Relaxed structures: Fm-3m TiC(100) on Pm-3m BaSnO3(110)

8 cells of TiC(100) on 3 of BaSnO3(110), with [001] along [001]; the film is strained by +1.1% and −4.7% in the plane and +1.1% along its normal. The learned potential PET-MAD placed the film on the substrate, for up to three pairs of terminations. DFT then relaxed up to 6 Å on each side of the interface, with the rest of the substrate held and the rest of the film rigid, and the same atoms of each slab alone.

The interface (21 Ba, 48 C, 63 O, 21 Sn and 48 Ti atoms), relaxed in r2SCAN+rVV10:
201
Lattice="4.1233 0 0 0 17.4936 0 0 0 46.08" pbc="T T F"
O 2.063 4.47 6.724
O 2.063 10.302 6.724
O 2.063 16.133 6.724
Ba 0.001 5.684 7.732
Ba 0.001 11.515 7.732
Ba 0.001 17.346 7.732
O 0.001 2.621 7.876
O 0.001 8.452 7.876
O 0.001 14.284 7.876
Sn 2.063 2.974 7.973
Sn 2.063 8.805 7.973
Sn 2.063 14.636 7.973
O 2.062 1.304 9.172
O 2.062 7.136 9.172
O 2.062 12.967 9.172
O 2.058 4.23 9.544
O 2.058 10.061 9.544
O 2.058 15.892 9.544
O 4.123 0.017 10.803
Sn 2.061 5.826 10.807
O 4.123 5.848 10.803
Sn 2.061 11.657 10.807
O 4.123 11.679 10.803
Sn 2.061 17.488 10.807
Ba 4.121 2.889 10.854
Ba 4.121 8.72 10.854
Ba 4.121 14.551 10.854
O 2.062 1.458 12.276
O 2.062 4.373 12.276
O 2.062 7.289 12.276
O 2.062 10.205 12.276
O 2.062 13.12 12.276
O 2.062 16.036 12.276
Ba 0 0 13.734
O 0 2.916 13.734
Sn 2.062 2.916 13.734
Ba 0 5.831 13.734
O 0 8.747 13.734
Sn 2.062 8.747 13.734
Ba 0 11.662 13.734
O 0 14.578 13.734
Sn 2.062 14.578 13.734
O 2.062 1.458 15.192
O 2.062 4.373 15.192
O 2.062 7.289 15.192
O 2.062 10.205 15.192
O 2.062 13.12 15.192
O 2.062 16.036 15.192
O 0 0 16.65
Sn 2.062 0 16.65
Ba 0 2.916 16.65
O 0 5.831 16.65
Sn 2.062 5.831 16.65
Ba 0 8.747 16.65
O 0 11.662 16.65
Sn 2.062 11.662 16.65
Ba 0 14.578 16.65
O 2.062 1.458 18.107
O 2.062 4.373 18.107
O 2.062 7.289 18.107
O 2.062 10.205 18.107
O 2.062 13.12 18.107
O 2.062 16.036 18.107
Ba 0 0 19.565
O 0 2.916 19.565
Sn 2.062 2.916 19.565
Ba 0 5.831 19.565
O 0 8.747 19.565
Sn 2.062 8.747 19.565
Ba 0 11.662 19.565
O 0 14.578 19.565
Sn 2.062 14.578 19.565
O 2.062 1.458 21.023
O 2.062 4.373 21.023
O 2.062 7.289 21.023
O 2.062 10.205 21.023
O 2.062 13.12 21.023
O 2.062 16.036 21.023
O 4.118 11.649 22.439
Ba 4.118 14.583 22.439
Ba 0.001 2.902 22.522
Sn 2.07 5.845 22.497
O 0.007 5.959 22.512
Ba 4.12 8.761 22.485
Sn 2.056 11.648 22.458
Sn 2.059 17.483 22.474
O 4.121 17.478 22.493
O 2.055 10.094 23.831
O 2.055 15.914 23.802
O 2.059 1.361 23.996
O 2.071 4.486 23.987
O 2.049 13.067 23.952
O 2.084 7.341 24.232
O 4.123 3.085 25.109
Ba 4.109 11.703 25.249
Ba 0.052 5.844 25.296
Sn 2.048 14.557 25.349
O 4.108 14.375 25.387
Ba 4.115 17.43 25.369
Sn 2.067 2.852 25.499
Sn 2.055 8.965 25.603
O 4.114 8.822 25.943
O 2.044 10.86 26.374
O 2.038 16.178 26.449
O 2.416 5.236 27.225
C 2.014 13.503 28.099
Ti 2.021 11.277 28.229
C 2.024 8.961 28.269
Ti 2.003 15.722 28.345
C 1.925 4.619 28.394
Ti 4.09 8.972 28.359
C 4.084 11.342 28.391
C 1.985 0.362 28.507
Ti 1.97 2.425 28.528
C 4.032 2.476 28.477
Ti 2.014 6.858 28.529
C 4.113 6.868 28.465
Ti 4.076 13.502 28.451
C 4.066 15.691 28.505
Ti 3.997 4.657 28.572
Ti 4.049 0.352 28.687
C 4.077 9.082 30.534
Ti 4.074 11.263 30.533
C 4.056 4.696 30.628
C 2.009 6.896 30.625
Ti 4.067 6.9 30.644
Ti 2.015 9.091 30.597
C 2.013 11.256 30.563
C 4.071 13.454 30.554
Ti 4.065 15.614 30.648
Ti 1.995 0.315 30.724
C 4.056 0.323 30.694
C 1.989 2.528 30.665
Ti 4.052 2.519 30.704
Ti 2.002 4.702 30.673
Ti 2.009 13.456 30.655
C 2.003 15.616 30.658
C 1.999 0.324 32.828
Ti 1.998 2.523 32.832
C 4.06 2.524 32.828
C 2.002 4.715 32.809
Ti 4.061 4.714 32.832
Ti 2.003 6.897 32.805
C 4.068 6.9 32.802
C 2.007 9.086 32.763
Ti 4.069 9.087 32.798
Ti 2.007 11.257 32.775
C 4.068 11.263 32.787
C 2.005 13.434 32.77
Ti 4.067 13.432 32.82
Ti 2.003 15.622 32.816
C 4.064 15.624 32.827
Ti 4.061 0.322 32.854
Ti 2.003 0.33 34.987
C 4.065 0.329 34.998
C 2.003 2.516 34.998
Ti 4.065 2.517 34.987
Ti 2.003 4.704 34.987
C 4.065 4.703 34.998
C 2.003 6.889 34.998
Ti 4.065 6.89 34.987
Ti 2.003 9.077 34.987
C 4.065 9.076 34.998
C 2.003 11.263 34.998
Ti 4.065 11.264 34.987
C 4.065 13.45 34.998
Ti 2.003 13.45 34.987
C 2.003 15.636 34.998
Ti 4.065 15.637 34.987
Ti 4.065 0.332 37.15
Ti 2.003 2.518 37.15
Ti 4.065 4.705 37.15
Ti 2.003 6.891 37.15
Ti 4.065 9.078 37.15
Ti 2.003 11.265 37.15
Ti 4.065 13.452 37.15
Ti 2.003 15.638 37.15
C 2.003 0.328 37.171
C 4.064 2.515 37.171
C 2.003 4.702 37.171
C 4.064 6.888 37.171
C 2.003 9.075 37.171
C 4.064 11.262 37.171
C 2.003 13.448 37.171
C 4.064 15.635 37.171
Ti 2.004 0.329 39.264
Ti 4.066 2.516 39.264
Ti 2.004 4.703 39.264
Ti 4.066 6.889 39.264
Ti 2.004 9.076 39.264
Ti 4.066 11.263 39.264
Ti 2.004 13.449 39.264
Ti 4.066 15.636 39.264
C 4.066 0.33 39.372
C 2.005 2.517 39.372
C 4.066 4.703 39.372
C 2.005 6.89 39.372
C 4.066 9.076 39.372
C 2.005 11.263 39.372
C 4.066 13.45 39.372
C 2.005 15.637 39.372

The strained slab of Fm-3m TiC(100) alone (48 C and 48 Ti atoms), relaxed in r2SCAN+rVV10:
96
Lattice="4.1233 0 0 0 17.4936 0 0 0 24" pbc="T T F"
C 2.004 0.331 6.518
C 4.065 2.518 6.519
C 2.004 4.705 6.519
C 4.065 6.891 6.518
C 2.004 9.078 6.518
C 4.065 11.264 6.519
C 2.004 13.451 6.518
C 4.065 15.638 6.519
Ti 4.065 0.331 6.623
Ti 2.004 2.518 6.623
Ti 4.065 4.705 6.623
Ti 2.003 6.891 6.623
Ti 4.065 9.078 6.623
Ti 2.004 11.264 6.623
Ti 4.065 13.451 6.623
Ti 2.004 15.638 6.623
C 4.065 0.331 8.718
C 2.003 2.518 8.718
C 4.065 4.704 8.718
C 2.003 6.891 8.718
C 4.065 9.078 8.718
C 2.003 11.264 8.718
C 4.065 13.451 8.718
C 2.004 15.638 8.718
Ti 2.004 0.331 8.757
Ti 4.065 2.518 8.757
Ti 2.004 4.704 8.757
Ti 4.065 6.891 8.757
Ti 2.003 9.078 8.757
Ti 4.065 11.264 8.757
Ti 2.004 13.451 8.757
Ti 4.065 15.638 8.757
C 2.004 0.331 10.901
Ti 4.065 0.331 10.918
Ti 2.004 2.517 10.918
C 4.065 2.518 10.901
C 2.004 4.704 10.901
Ti 4.065 4.704 10.918
Ti 2.004 6.891 10.918
C 4.065 6.891 10.901
C 2.004 9.078 10.901
Ti 4.065 9.078 10.918
Ti 2.003 11.264 10.918
C 4.065 11.264 10.901
C 2.004 13.451 10.901
Ti 4.065 13.451 10.918
Ti 2.004 15.637 10.918
C 4.065 15.638 10.901
Ti 2.004 0.331 13.085
C 4.066 0.33 13.097
C 2.004 2.517 13.097
Ti 4.065 2.518 13.085
Ti 2.004 4.705 13.085
C 4.066 4.704 13.097
C 2.004 6.891 13.097
Ti 4.065 6.891 13.085
Ti 2.004 9.078 13.085
C 4.066 9.077 13.097
C 2.004 11.264 13.097
Ti 4.065 11.265 13.085
Ti 2.004 13.451 13.085
C 4.066 13.451 13.097
C 2.004 15.637 13.097
Ti 4.065 15.638 13.085
Ti 4.066 0.333 15.248
Ti 2.004 2.519 15.248
Ti 4.066 4.706 15.248
Ti 2.004 6.893 15.248
Ti 4.066 9.079 15.248
Ti 2.004 11.266 15.248
Ti 4.066 13.453 15.248
Ti 2.004 15.639 15.248
C 2.003 0.329 15.27
C 4.065 2.516 15.27
C 2.003 4.703 15.27
C 4.065 6.889 15.27
C 2.003 9.076 15.27
C 4.065 11.263 15.27
C 2.003 13.449 15.27
C 4.065 15.636 15.27
Ti 2.005 0.33 17.362
Ti 4.066 2.517 17.362
Ti 2.005 4.704 17.362
Ti 4.066 6.89 17.362
Ti 2.005 9.077 17.362
Ti 4.066 11.264 17.362
Ti 2.005 13.45 17.362
Ti 4.066 15.637 17.362
C 4.066 0.331 17.471
C 2.005 2.518 17.471
C 4.066 4.704 17.471
C 2.005 6.891 17.471
C 4.066 9.078 17.471
C 2.005 11.264 17.471
C 4.066 13.451 17.471
C 2.005 15.638 17.471
